Relaxed structures from a DFT study of one He atom in amorphous SiO2

They can include metastable forms, forms that only their symmetry keeps from distorting, and reference structures, such as a clean host or a free molecule. Many lattices were held, and may come from another functional. Learned potentials proposed many of the starting structures, and made any amorphous part.

A cell of the film with one added He (1 He, 72 O and 36 Si atoms), relaxed in r2SCAN+rVV10:
109
Lattice="11.5768 0.2785 -0.1733 0.2785 11.6497 -0.3982 -0.1733 -0.3982 12.0152" pbc="T T T"
O 3.823 11.726 -0.428
O 2.861 7.283 -0.075
O 5.156 8.768 -0.063
Si 1.252 6.998 0.013
Si 5.307 3.139 0.126
O 0.316 8.335 0.111
Si 11.195 0.381 0.224
Si 0.31 3.072 0.575
O 11.526 1.834 0.84
Si 3.834 8.305 0.755
O 2.913 9.654 0.819
O 10.869 10.902 0.81
O 4.288 4.179 0.864
O 9.406 8.581 0.974
Si 10.881 9.3 1.017
O 1.815 3.356 1.075
O 10.872 4.38 1.09
O 5.781 2.061 1.262
O 1.059 6.299 1.441
Si 3.111 3.777 1.92
O 7.109 7.496 2.003
O 9.381 6.195 2.137
O 4.41 7.683 2.145
Si 8.714 7.659 2.144
He 6.959 4.686 2.267
Si 10.448 5.047 2.486
O 11.336 9.147 2.572
Si 5.109 1.79 2.74
O 3.657 2.515 2.773
O 2.751 4.989 2.931
Si 5.833 7.88 2.944
Si 1.483 5.999 2.959
O 4.848 0.239 3.14
O 5.993 9.456 3.238
O 9.816 3.871 3.354
O 0.132 5.314 3.54
O 9.045 8.362 3.582
O 6.102 2.511 3.785
O 1.843 7.331 3.789
Si 10.395 9.2 3.903
Si 5.47 10.809 3.913
O 5.886 6.995 4.306
O 9.955 10.697 4.289
O 9.353 1.673 4.571
Si 9.451 3.28 4.78
O 6.649 11.488 4.762
O 4.296 10.392 4.942
Si 6.461 3.301 5.138
O 7.976 3.854 5.127
O 11.291 8.506 5.051
Si 1.298 7.892 5.214
O 5.476 4.567 5.332
Si 9.575 0.4 5.535
O 2.083 9.237 5.619
Si 5.627 6.151 5.67
O 10.531 3.697 5.937
Si 3.263 10.189 6.162
O 1.562 6.688 6.252
O 4.24 6.706 6.298
O 10.934 0.638 6.374
O 6.361 2.232 6.354
Si 6.756 0.669 6.474
O 8.348 0.389 6.616
O 6.825 6.278 6.766
O 2.452 0.016 6.928
Si 2.878 6.356 7.115
Si 10.266 3.927 7.539
O 2.875 4.802 7.473
O 9.032 4.938 7.543
O 3.838 9.535 7.543
O 5.935 0.13 7.756
Si 10.909 1.128 7.919
O 3.252 2.325 7.968
Si 7.843 5.906 7.976
O 9.951 2.434 8.125
Si 2.374 0.992 8.202
O 10.649 11.497 8.338
O 2.772 7.281 8.439
O 7.153 9.546 8.387
O 0.821 1.323 8.492
O 11.451 4.549 8.465
O 8.519 7.288 8.491
Si 3.292 3.789 8.65
Si 6.752 11.081 8.702
Si 3.605 8.602 8.858
O 4.732 4.196 9.236
O 7.141 5.097 9.191
O 5.053 8.081 9.343
Si 8.12 8.613 9.307
O 2.951 0.264 9.51
Si 9.563 11.176 9.484
O 7.83 0.171 9.589
O 9.396 9.556 9.683
O 2.209 3.874 9.84
O 5.635 11.177 9.858
Si 0.645 4.194 10.07
O 2.83 9.298 10.1
Si 5.931 4.72 10.18
O 7.298 8.151 10.636
Si 4.038 0.359 10.686
Si 5.759 7.666 10.736
O 0.569 5.633 10.84
O 4.363 1.898 10.992
O 0.048 2.994 10.998
O 5.584 6.079 10.979
O 9.845 0.254 11.187
O 6.251 3.599 11.328
O 1.07 10.756 11.353
Si 2.55 10.142 11.47

A cell of the film with one added He (1 He, 72 O and 36 Si atoms), relaxed in r2SCAN+rVV10:
109
Lattice="11.5768 0.2785 -0.1733 0.2785 11.6497 -0.3982 -0.1733 -0.3982 12.0152" pbc="T T T"
O 2.83 7.28 -0.111
O 5.128 8.76 -0.099
Si 1.223 6.986 -0.016
Si 5.279 3.128 0.088
O 0.28 8.316 0.085
Si 11.166 0.367 0.197
Si 0.288 3.051 0.574
Si 3.807 8.297 0.721
O 11.496 1.812 0.827
O 4.255 4.161 0.828
O 2.889 9.648 0.785
O 10.833 10.887 0.775
O 9.364 8.573 0.94
Si 10.842 9.287 0.984
O 1.79 3.323 1.087
O 10.846 4.353 1.089
O 5.759 2.05 1.219
O 1.039 6.275 1.407
Si 3.095 3.764 1.906
O 7.08 7.461 1.977
O 9.372 6.195 2.105
Si 8.683 7.648 2.114
O 4.38 7.666 2.107
Si 10.428 5.043 2.474
O 11.299 9.136 2.538
Si 5.111 1.787 2.707
O 3.663 2.519 2.767
O 2.739 4.986 2.908
Si 1.467 5.992 2.928
Si 5.802 7.86 2.911
O 4.851 0.239 3.114
O 5.964 9.439 3.186
O 9.775 3.898 3.363
O 0.119 5.308 3.518
O 9.009 8.36 3.548
O 6.127 2.515 3.727
O 1.821 7.333 3.744
Si 10.362 9.192 3.871
Si 5.457 10.792 3.875
O 5.849 6.99 4.282
O 9.92 10.686 4.264
O 9.376 1.662 4.531
O 6.647 11.438 4.734
Si 9.44 3.265 4.777
O 4.277 10.382 4.9
O 11.267 8.502 5.013
Si 6.439 3.279 5.109
O 7.962 3.804 5.161
Si 1.275 7.89 5.171
O 5.463 4.551 5.291
He 9.526 6.322 5.286
Si 9.558 0.392 5.506
Si 5.61 6.133 5.643
O 2.058 9.236 5.572
O 10.519 3.671 5.938
Si 3.24 10.183 6.118
O 1.548 6.685 6.205
O 6.278 2.192 6.301
O 4.229 6.677 6.29
Si 6.724 0.645 6.439
O 10.914 0.607 6.356
O 8.324 0.414 6.579
O 6.822 6.254 6.726
O 2.432 0.012 6.881
Si 2.85 6.347 7.087
Si 10.246 3.89 7.539
O 2.822 4.797 7.457
O 3.808 9.526 7.5
O 9.007 4.893 7.558
O 5.915 0.103 7.727
Si 10.889 1.088 7.903
O 3.208 2.32 7.93
Si 7.826 5.886 7.952
O 9.935 2.395 8.121
Si 2.353 0.973 8.166
O 10.626 11.451 8.311
O 2.734 7.281 8.404
O 7.137 9.522 8.356
O 0.8 1.278 8.481
O 11.434 4.513 8.456
O 8.51 7.27 8.453
Si 3.255 3.777 8.621
Si 6.734 11.056 8.673
Si 3.572 8.6 8.82
O 4.705 4.176 9.188
O 7.1 5.109 9.17
O 5.02 8.08 9.304
Si 8.099 8.585 9.279
O 2.955 0.242 9.459
Si 9.54 11.149 9.461
O 7.811 0.148 9.557
O 9.366 9.531 9.676
O 2.192 3.854 9.83
O 5.623 11.153 9.835
Si 0.627 4.172 10.061
Si 5.888 4.714 10.145
O 2.799 9.296 10.063
Si 4.025 0.342 10.649
O 7.266 8.11 10.596
Si 5.718 7.651 10.696
O 0.542 5.618 10.813
O 4.347 1.883 10.948
O 5.512 6.068 10.939
O 0.036 2.977 10.997
O 9.822 0.245 11.154
O 6.218 3.598 11.294
O 1.042 10.745 11.324
Si 2.523 10.135 11.437
O 3.622 11.323 11.549

A cell of the film with one added He (1 He, 72 O and 36 Si atoms), relaxed in r2SCAN+rVV10:
109
Lattice="11.4081 0.2231 0.1478 0.2229 12.0445 -0.0939 0.1478 -0.094 12.0392" pbc="T T T"
O 3.115 10.21 0.073
Si 1.766 9.318 0.181
O 10.664 7.31 0.342
Si 6.133 0.233 0.399
O 7.461 11.127 0.413
O 2.205 7.831 0.588
O 2.99 0.724 0.714
Si 7.958 9.622 0.704
O 9.574 9.745 0.657
O 8.227 3.855 0.774
Si 1.986 6.343 1.168
O 0.744 9.834 1.321
O 10.717 1.426 1.455
O 5.389 0.445 1.813
Si 10.572 6.987 1.926
Si 10.61 9.87 1.916
Si 3.813 0.732 2.107
Si 8.241 4.763 2.114
O 0.631 6.138 2.065
O 6.745 5.389 2.241
O 3.145 5.904 2.183
O 9.36 5.944 2.159
O 7.619 9.13 2.212
O 10.438 8.426 2.69
O 10.293 11.204 2.777
Si 10.147 0.789 2.852
O 8.591 1.265 3.05
O 3.797 2.091 2.993
O 3.613 11.523 2.961
O 5.737 7.634 3.213
O 8.546 3.817 3.387
Si 6.059 6.074 3.535
Si 6.7 8.905 3.522
O 5.886 10.263 3.719
Si 3.174 5.825 3.789
Si 7.889 2.444 3.931
O 6.274 2.606 3.87
O 11.136 1.328 4.028
O 4.707 5.4 4.083
Si 4.665 11.187 4.17
Si 4.798 2.095 4.307
O 2.767 7.29 4.379
O 2.264 4.683 4.49
O 7.12 5.951 4.747
O 4.989 0.564 4.822
O 7.49 8.527 4.908
O 0.324 7.202 5.318
O 3.849 10.413 5.294
Si 0.412 1.147 5.363
O 4.016 2.925 5.449
O 8.273 2.153 5.461
O 1.548 11.875 5.48
O 1.362 2.459 5.565
Si 1.833 7.714 5.633
Si 2.537 3.58 5.662
Si 7.634 7.118 5.735
O 1.684 9.289 5.931
O 9.186 6.801 5.994
Si 2.468 10.683 6.067
O 10.004 3.872 6.509
O 10.566 1.355 6.571
Si 9.317 2.4 6.643
Si 10.616 7.189 6.595
O 2.435 7.026 6.959
O 2.579 4.373 7.09
O 6.765 7.041 7.106
O 11.176 5.968 7.525
O 10.416 8.55 7.463
O 2.952 11.078 7.56
Si 2.942 5.782 7.844
Si 10.526 4.548 7.893
O 8.444 2.439 8.028
O 4.534 5.951 8.059
O 6.733 4.579 8.151
Si 6.119 6.085 8.261
O 1.805 1.388 8.51
O 11.461 3.483 8.652
He 4.798 2.033 8.779
Si 7.954 3.776 8.845
O 9.224 4.8 8.828
Si 2.25 11.872 8.757
Si 9.939 8.644 8.995
O 0.803 11.209 8.959
O 8.384 8.269 9.183
O 2.219 5.913 9.291
Si 1.058 2.451 9.471
O 10.167 10.077 9.667
O 6.449 6.708 9.752
O 10.824 7.572 9.81
O 2.121 3.486 10.086
O 3.089 11.806 10.116
O 7.532 3.4 10.343
Si 11.506 10.666 10.329
Si 7.731 7.444 10.424
Si 1.656 4.977 10.477
O 0.419 1.754 10.791
O 11.421 5.269 10.753
O 1.117 9.339 10.803
O 8.816 6.344 10.98
Si 10.435 6.54 10.972
O 5.364 11.647 11.311
O 9.335 1.794 11.376
Si 3.762 11.544 11.53
O 11.11 11.697 11.49
Si 8.018 2.655 11.685
O 7.473 8.483 11.657
Si 10.746 1.224 11.875
O 2.243 5.29 11.927
O 6.871 1.588 12.067

A cell of the film with one added He (1 He, 72 O and 36 Si atoms), relaxed in r2SCAN+rVV10:
109
Lattice="11.4081 0.2231 0.1478 0.2229 12.0445 -0.0939 0.1478 -0.094 12.0392" pbc="T T T"
O 3.111 10.22 0.081
Si 1.763 9.325 0.19
O 10.656 7.312 0.349
Si 6.132 0.239 0.407
O 7.456 11.131 0.428
O 2.205 7.84 0.599
O 2.988 0.735 0.715
Si 7.954 9.625 0.713
O 9.57 9.75 0.665
O 8.226 3.858 0.783
Si 1.982 6.35 1.175
O 0.74 9.839 1.329
O 10.715 1.43 1.461
O 5.385 0.458 1.819
Si 10.568 6.992 1.934
Si 10.606 9.875 1.923
Si 3.808 0.742 2.11
Si 8.238 4.767 2.123
O 0.628 6.146 2.072
O 6.742 5.392 2.248
O 3.141 5.904 2.187
O 9.357 5.948 2.169
O 7.617 9.129 2.219
O 10.434 8.431 2.696
O 10.289 11.209 2.785
Si 10.142 0.794 2.858
O 3.79 2.099 2.997
O 3.607 11.531 2.96
O 8.586 1.27 3.054
O 5.731 7.637 3.219
O 8.541 3.822 3.397
Si 6.055 6.077 3.541
Si 6.693 8.908 3.528
O 5.878 10.267 3.717
Si 3.169 5.827 3.793
Si 7.884 2.448 3.938
O 6.269 2.611 3.877
O 11.129 1.335 4.035
O 4.703 5.402 4.088
Si 4.657 11.192 4.168
Si 4.792 2.099 4.311
O 2.761 7.293 4.382
O 2.259 4.685 4.495
O 4.982 0.567 4.823
O 7.114 5.956 4.754
O 7.48 8.533 4.916
O 0.318 7.206 5.321
O 3.84 10.418 5.292
Si 0.406 1.152 5.369
O 8.267 2.153 5.468
O 4.011 2.927 5.456
O 1.54 11.879 5.483
O 1.356 2.464 5.573
Si 1.828 7.717 5.636
Si 2.531 3.584 5.667
Si 7.627 7.124 5.742
O 1.678 9.292 5.935
O 9.18 6.809 6.001
Si 2.462 10.687 6.068
O 9.999 3.874 6.514
O 10.561 1.358 6.578
Si 9.311 2.403 6.649
Si 10.611 7.193 6.599
O 2.43 7.029 6.961
O 2.574 4.378 7.095
O 6.759 7.045 7.113
O 11.172 5.97 7.527
O 10.415 8.553 7.47
O 2.948 11.083 7.561
Si 2.935 5.787 7.85
Si 10.521 4.552 7.897
O 8.439 2.445 8.034
O 4.527 5.956 8.067
O 6.726 4.583 8.162
Si 6.113 6.09 8.27
O 1.804 1.393 8.517
O 11.455 3.486 8.658
O 9.219 4.807 8.83
Si 2.25 11.876 8.76
Si 7.95 3.782 8.852
Si 9.936 8.647 9.002
O 0.802 11.213 8.966
O 8.381 8.273 9.189
O 2.209 5.919 9.294
Si 1.055 2.455 9.477
O 10.166 10.08 9.674
O 6.442 6.716 9.759
O 10.82 7.574 9.817
O 2.117 3.493 10.092
O 3.093 11.808 10.117
Si 11.505 10.669 10.336
O 7.534 3.407 10.352
Si 7.726 7.45 10.43
Si 1.647 4.983 10.482
O 0.421 1.757 10.798
O 11.412 5.27 10.76
O 1.115 9.342 10.811
O 8.809 6.348 10.985
Si 10.428 6.543 10.979
O 5.363 11.651 11.319
O 9.337 1.801 11.38
Si 3.761 11.551 11.534
O 11.109 11.701 11.496
Si 8.019 2.659 11.691
O 7.47 8.49 11.663
Si 10.746 1.228 11.881
O 2.234 5.302 11.931
He 4.947 4.009 12.001
O 6.874 1.59 12.07

A cell of the film with one added He (1 He, 72 O and 36 Si atoms), relaxed in r2SCAN+rVV10:
109
Lattice="11.4081 0.2231 0.1478 0.2229 12.0445 -0.0939 0.1478 -0.094 12.0392" pbc="T T T"
O 3.109 10.223 0.082
Si 1.762 9.327 0.191
Si 6.13 0.241 0.408
O 10.655 7.314 0.351
O 7.456 11.134 0.425
O 2.208 7.842 0.599
O 2.987 0.737 0.718
Si 7.953 9.627 0.711
O 9.569 9.751 0.665
O 8.231 3.856 0.784
Si 1.985 6.353 1.175
O 0.737 9.839 1.329
O 10.703 1.425 1.461
O 5.385 0.457 1.821
He 1.254 3.225 1.918
Si 10.569 6.993 1.935
Si 10.603 9.874 1.924
Si 3.807 0.742 2.112
Si 8.241 4.765 2.124
O 0.631 6.151 2.073
O 6.745 5.39 2.248
O 3.142 5.906 2.189
O 9.361 5.946 2.172
O 7.614 9.132 2.217
O 10.431 8.431 2.698
O 10.286 11.207 2.788
Si 10.137 0.791 2.861
O 3.791 2.098 3.001
O 3.607 11.531 2.963
O 8.58 1.266 3.06
O 5.733 7.635 3.218
O 8.542 3.819 3.398
Si 6.057 6.075 3.541
Si 6.693 8.908 3.527
O 5.877 10.265 3.72
Si 3.171 5.828 3.796
Si 7.882 2.447 3.942
O 6.268 2.612 3.882
O 11.127 1.335 4.034
O 4.704 5.402 4.089
Si 4.657 11.191 4.171
Si 4.791 2.098 4.315
O 2.765 7.294 4.384
O 2.26 4.687 4.497
O 4.983 0.566 4.825
O 7.117 5.955 4.753
O 7.481 8.532 4.914
O 0.319 7.206 5.321
O 3.84 10.417 5.295
Si 0.404 1.152 5.368
O 8.265 2.155 5.472
O 4.009 2.926 5.459
O 1.54 11.879 5.483
O 1.354 2.465 5.57
Si 1.829 7.718 5.638
Si 2.531 3.584 5.668
Si 7.628 7.123 5.741
O 1.678 9.292 5.938
O 9.181 6.809 6.001
Si 2.461 10.688 6.07
O 9.999 3.875 6.516
O 10.56 1.359 6.578
Si 10.613 7.192 6.599
Si 9.311 2.404 6.652
O 2.429 7.029 6.963
O 2.572 4.377 7.097
O 6.759 7.045 7.111
O 11.173 5.97 7.528
O 10.417 8.552 7.47
O 2.948 11.086 7.561
Si 10.521 4.553 7.899
Si 2.935 5.786 7.85
O 8.44 2.446 8.038
O 4.527 5.956 8.065
O 6.727 4.584 8.161
Si 6.112 6.09 8.268
O 1.801 1.395 8.519
O 11.454 3.488 8.662
O 9.219 4.809 8.833
Si 2.248 11.878 8.762
Si 7.95 3.784 8.853
Si 9.937 8.646 9.002
O 0.802 11.213 8.966
O 8.381 8.272 9.187
O 2.209 5.918 9.295
Si 1.052 2.456 9.481
O 10.166 10.079 9.673
O 6.442 6.717 9.758
O 10.82 7.573 9.817
O 2.115 3.492 10.097
O 3.091 11.811 10.119
Si 11.504 10.669 10.335
O 7.53 3.41 10.353
Si 7.725 7.451 10.429
Si 1.649 4.984 10.485
O 0.416 1.757 10.801
O 11.414 5.272 10.765
O 1.115 9.343 10.811
O 8.809 6.35 10.987
Si 10.428 6.544 10.981
O 5.361 11.654 11.32
O 9.331 1.798 11.376
Si 3.759 11.554 11.535
O 11.106 11.7 11.495
Si 8.017 2.66 11.692
O 7.469 8.492 11.661
Si 10.74 1.226 11.881
O 2.24 5.305 11.931
O 6.87 1.595 12.074

A cell of the film with one added He (1 He, 72 O and 36 Si atoms), relaxed in r2SCAN+rVV10:
109
Lattice="11.4081 0.2231 0.1478 0.2229 12.0445 -0.0939 0.1478 -0.094 12.0392" pbc="T T T"
O 3.112 10.219 0.081
Si 1.764 9.325 0.191
Si 6.132 0.241 0.408
O 10.657 7.312 0.35
O 7.458 11.134 0.428
O 2.205 7.839 0.599
O 2.987 0.733 0.717
Si 7.955 9.627 0.713
O 9.572 9.751 0.666
O 8.229 3.858 0.784
Si 1.984 6.349 1.175
O 0.741 9.84 1.33
O 10.713 1.431 1.463
O 5.385 0.456 1.821
Si 10.569 6.992 1.935
Si 10.606 9.875 1.924
Si 3.808 0.741 2.112
Si 8.239 4.767 2.125
O 0.629 6.145 2.072
O 6.743 5.392 2.25
O 3.142 5.905 2.189
O 9.358 5.949 2.172
O 7.617 9.132 2.219
O 10.436 8.431 2.698
O 10.29 11.21 2.785
Si 10.142 0.795 2.86
O 3.79 2.098 2.999
O 3.607 11.531 2.963
O 8.585 1.27 3.055
O 5.733 7.637 3.219
O 8.541 3.822 3.399
Si 6.056 6.077 3.542
Si 6.694 8.91 3.528
O 5.878 10.268 3.719
Si 3.17 5.828 3.795
Si 7.883 2.448 3.939
O 6.269 2.611 3.879
O 11.129 1.336 4.036
O 4.703 5.404 4.09
Si 4.658 11.192 4.171
Si 4.791 2.099 4.313
O 2.762 7.294 4.383
O 2.26 4.686 4.496
O 4.983 0.568 4.825
O 7.116 5.957 4.755
O 7.482 8.534 4.916
O 0.318 7.206 5.322
O 3.841 10.418 5.295
Si 0.406 1.153 5.37
O 8.267 2.153 5.469
O 4.01 2.928 5.457
O 1.541 11.88 5.485
O 1.355 2.465 5.574
Si 1.828 7.718 5.637
Si 2.531 3.585 5.669
Si 7.628 7.125 5.743
O 1.678 9.293 5.936
O 9.18 6.81 6.002
Si 2.462 10.687 6.07
O 9.998 3.875 6.515
O 10.561 1.359 6.58
Si 10.612 7.193 6.601
Si 9.31 2.403 6.651
O 2.43 7.03 6.962
O 2.574 4.379 7.096
O 6.759 7.047 7.113
O 11.172 5.971 7.529
O 10.417 8.554 7.471
O 2.948 11.083 7.563
Si 10.521 4.552 7.898
Si 2.936 5.788 7.85
He 6.638 11.232 7.893
O 8.438 2.446 8.036
O 4.527 5.958 8.067
O 6.726 4.585 8.163
Si 6.113 6.092 8.27
O 1.804 1.394 8.518
O 11.455 3.486 8.659
O 9.219 4.807 8.833
Si 2.249 11.877 8.762
Si 7.95 3.783 8.853
Si 9.937 8.648 9.003
O 0.802 11.214 8.968
O 8.382 8.274 9.188
O 2.21 5.92 9.296
Si 1.054 2.455 9.478
O 10.166 10.081 9.675
O 6.443 6.718 9.76
O 10.82 7.575 9.818
O 2.116 3.493 10.092
O 3.093 11.809 10.119
Si 11.505 10.67 10.338
O 7.532 3.409 10.354
Si 7.726 7.452 10.43
Si 1.649 4.984 10.483
O 0.418 1.758 10.799
O 11.414 5.272 10.761
O 1.115 9.343 10.812
O 8.809 6.35 10.986
Si 10.429 6.544 10.98
O 5.364 11.652 11.32
O 9.334 1.8 11.381
Si 3.762 11.551 11.535
O 11.109 11.702 11.498
Si 8.018 2.661 11.693
O 7.471 8.492 11.663
Si 10.744 1.229 11.882
O 2.238 5.3 11.932
O 6.871 1.594 12.074

A cell of the film with one added He (1 He, 72 O and 36 Si atoms), relaxed in r2SCAN+rVV10:
109
Lattice="11.4081 0.2231 0.1478 0.2229 12.0445 -0.0939 0.1478 -0.094 12.0392" pbc="T T T"
O 3.115 10.208 0.099
Si 1.767 9.313 0.208
Si 6.134 0.23 0.426
O 10.661 7.302 0.369
O 7.465 11.127 0.442
O 2.209 7.826 0.613
O 2.992 0.723 0.733
Si 7.959 9.619 0.73
O 9.575 9.74 0.683
O 8.232 3.847 0.802
Si 1.987 6.338 1.194
O 0.744 9.825 1.349
O 10.715 1.422 1.481
O 5.388 0.441 1.839
Si 10.61 9.864 1.942
Si 10.572 6.982 1.954
Si 3.811 0.729 2.129
Si 8.243 4.755 2.143
O 0.633 6.137 2.092
O 3.146 5.898 2.208
O 9.362 5.937 2.19
O 7.619 9.127 2.237
O 6.747 5.38 2.268
O 10.437 8.421 2.717
O 10.294 11.2 2.803
Si 10.145 0.785 2.878
O 3.794 2.088 3.015
O 3.608 11.521 2.981
O 8.587 1.258 3.074
O 5.738 7.627 3.234
O 8.545 3.81 3.417
Si 6.696 8.9 3.545
Si 6.06 6.067 3.56
O 5.878 10.257 3.738
Si 3.174 5.819 3.815
O 6.272 2.599 3.897
Si 7.886 2.436 3.958
O 11.13 1.327 4.054
O 4.707 5.395 4.109
Si 4.658 11.182 4.189
Si 4.794 2.089 4.33
O 2.767 7.285 4.404
O 2.263 4.677 4.514
O 4.983 0.557 4.843
O 7.12 5.948 4.772
O 7.484 8.525 4.933
O 0.322 7.196 5.341
O 3.841 10.407 5.312
Si 0.408 1.144 5.388
O 8.27 2.143 5.488
O 4.013 2.918 5.473
O 1.542 11.87 5.502
O 1.358 2.456 5.592
Si 2.535 3.576 5.686
Si 1.831 7.709 5.658
Si 7.631 7.116 5.761
O 9.183 6.802 6.022
O 1.679 9.283 5.957
Si 2.462 10.678 6.088
O 9.999 3.868 6.533
O 10.564 1.352 6.598
Si 10.615 7.185 6.62
Si 9.313 2.395 6.669
O 2.433 7.022 6.984
O 2.578 4.37 7.114
O 6.761 7.038 7.131
O 11.175 5.962 7.548
O 10.421 8.545 7.49
O 2.95 11.077 7.579
Si 10.524 4.544 7.916
Si 2.939 5.778 7.87
O 8.441 2.437 8.054
O 4.531 5.947 8.086
O 6.731 4.575 8.181
Si 6.117 6.082 8.288
O 1.805 1.384 8.538
O 11.458 3.478 8.675
Si 2.252 11.867 8.78
Si 7.953 3.774 8.872
O 9.223 4.798 8.852
Si 9.941 8.639 9.022
O 0.805 11.203 8.986
O 8.385 8.264 9.206
O 2.215 5.909 9.317
He 4.325 8.941 9.294
Si 1.054 2.446 9.496
O 10.168 10.072 9.695
O 6.447 6.708 9.778
O 10.824 7.565 9.836
O 2.118 3.481 10.112
O 3.096 11.797 10.136
O 7.535 3.398 10.372
Si 7.73 7.443 10.448
Si 11.508 10.66 10.357
Si 1.652 4.972 10.503
O 0.413 1.751 10.815
O 11.417 5.263 10.78
O 1.118 9.332 10.83
O 8.813 6.341 11.005
Si 10.432 6.535 10.999
O 5.367 11.638 11.338
O 9.33 1.781 11.403
O 11.115 11.691 11.518
Si 3.765 11.539 11.552
Si 8.017 2.649 11.712
O 7.473 8.484 11.681
Si 10.744 1.218 11.901
O 2.24 5.285 11.954
O 6.866 1.587 12.092

A cell of the film with one added He (1 He, 72 O and 36 Si atoms), relaxed in r2SCAN+rVV10:
109
Lattice="11.4081 0.2231 0.1478 0.2229 12.0445 -0.0939 0.1478 -0.094 12.0392" pbc="T T T"
O 3.11 10.221 0.07
Si 1.757 9.334 0.181
O 10.646 7.323 0.34
Si 6.128 0.252 0.397
He 5.061 6.892 0.376
O 7.458 11.148 0.418
O 2.188 7.845 0.591
O 2.983 0.736 0.706
Si 7.953 9.64 0.7
O 9.569 9.763 0.657
O 8.217 3.872 0.773
Si 1.971 6.355 1.167
O 0.737 9.856 1.32
O 10.708 1.44 1.452
O 5.382 0.468 1.81
Si 10.559 7.003 1.924
Si 10.604 9.887 1.916
Si 3.803 0.747 2.1
Si 8.229 4.779 2.114
O 0.615 6.147 2.06
O 6.732 5.401 2.242
O 3.128 5.912 2.182
O 9.344 5.963 2.162
O 7.608 9.14 2.203
O 10.432 8.443 2.687
Si 10.137 0.805 2.85
O 10.285 11.22 2.779
O 3.606 11.534 2.95
O 8.58 1.28 3.045
O 3.783 2.104 2.989
O 5.727 7.648 3.213
O 8.534 3.831 3.386
Si 6.047 6.088 3.535
Si 6.691 8.919 3.517
O 5.879 10.278 3.715
Si 3.161 5.838 3.788
Si 7.877 2.458 3.928
O 6.262 2.618 3.868
O 11.124 1.348 4.026
O 4.695 5.414 4.081
Si 4.654 11.199 4.162
Si 4.784 2.107 4.303
O 2.757 7.305 4.374
O 2.251 4.697 4.49
O 7.109 5.965 4.746
O 4.974 0.576 4.817
O 7.485 8.542 4.901
O 0.314 7.213 5.311
O 3.834 10.425 5.283
Si 0.4 1.163 5.361
O 4.004 2.938 5.445
O 8.261 2.165 5.458
O 1.535 11.889 5.473
O 1.35 2.474 5.567
Si 1.822 7.728 5.628
Si 2.526 3.594 5.661
Si 7.625 7.134 5.731
O 1.67 9.303 5.926
O 9.176 6.815 5.994
Si 2.455 10.696 6.059
O 9.994 3.885 6.505
O 10.554 1.369 6.569
Si 9.305 2.414 6.64
Si 10.608 7.2 6.59
O 2.424 7.04 6.953
O 2.57 4.388 7.089
O 6.753 7.061 7.1
O 11.17 5.979 7.52
O 10.415 8.562 7.458
O 2.943 11.092 7.55
Si 2.931 5.798 7.841
Si 10.519 4.56 7.889
O 8.431 2.457 8.024
O 6.725 4.6 8.149
O 4.523 5.969 8.055
Si 6.109 6.105 8.256
O 1.804 1.403 8.511
O 11.452 3.494 8.649
Si 7.945 3.795 8.842
O 9.217 4.816 8.824
Si 2.247 11.885 8.752
Si 9.935 8.658 8.989
O 0.798 11.225 8.957
O 8.379 8.284 9.171
O 2.207 5.93 9.287
Si 1.052 2.464 9.468
O 6.438 6.734 9.745
O 10.161 10.091 9.661
O 10.816 7.585 9.807
O 2.112 3.503 10.083
O 3.091 11.811 10.108
O 7.524 3.421 10.341
Si 11.498 10.682 10.326
Si 7.723 7.466 10.414
Si 1.644 4.993 10.473
O 0.415 1.767 10.789
O 11.409 5.283 10.751
O 1.108 9.356 10.803
O 8.803 6.362 10.972
Si 10.422 6.555 10.968
O 5.361 11.658 11.311
O 9.33 1.817 11.371
Si 3.759 11.553 11.524
O 11.097 11.714 11.484
O 7.471 8.51 11.645
Si 8.011 2.674 11.681
Si 10.738 1.24 11.872
O 2.233 5.308 11.923
O 6.865 1.605 12.06
